Relaxed crystal structures

ZnMoO2 (R-3m), relaxed in HSE06:
{"group": "R-3m", "cell": {"a": 2.786, "c": 20.956}, "sites": [["Zn", "3a", 0, 0, 0], ["Mo", "3b", 0, 0, 0.5], ["O", "6c", 0, 0, 0.1053]]}

ZnMoO2 (C2/m), relaxed in HSE06:
{"group": "I2/m", "cell": {"a": 9.773, "b": 2.901, "c": 6.485, "beta": 93.72}, "sites": [["Mo", "4i", 0.0959, 0, 0.0922], ["Zn", "4i", 0.3608, 0, -0.1094], ["O", "4i", 0.7102, 0, 0.4241], ["O", "4i", 0.5545, 0, 0.813]]}

Sr2Zn3O5 (Amm2), relaxed in HSE06:
{"group": "Amm2", "cell": {"a": 3.345, "b": 15.442, "c": 5.669}, "sites": [["Sr", "4e", 0.5, 0.1211, 0.754], ["Zn", "4d", 0, 0.1801, 0.2435], ["Zn", "2b", 0.5, 0, 0.1674], ["O", "4d", 0, 0.211, -0.0883], ["O", "4e", 0.5, 0.1113, 0.3201], ["O", "2a", 0, 0, 0.9269]]}

Ca4ZnO5 (C2/m), relaxed in HSE06:
{"group": "C2/m", "cell": {"a": 10.982, "b": 3.321, "c": 8.126, "beta": 119.1}, "sites": [["Zn", "2a", 0, 0, 0], ["Ca", "4i", 0.2027, 0, 0.8039], ["Ca", "4i", 0.4022, 0, 0.6089], ["O", "2c", 0, 0, 0.5], ["O", "4i", 0.1971, 0, 0.292], ["O", "4i", 0.4064, 0, 0.0914]]}
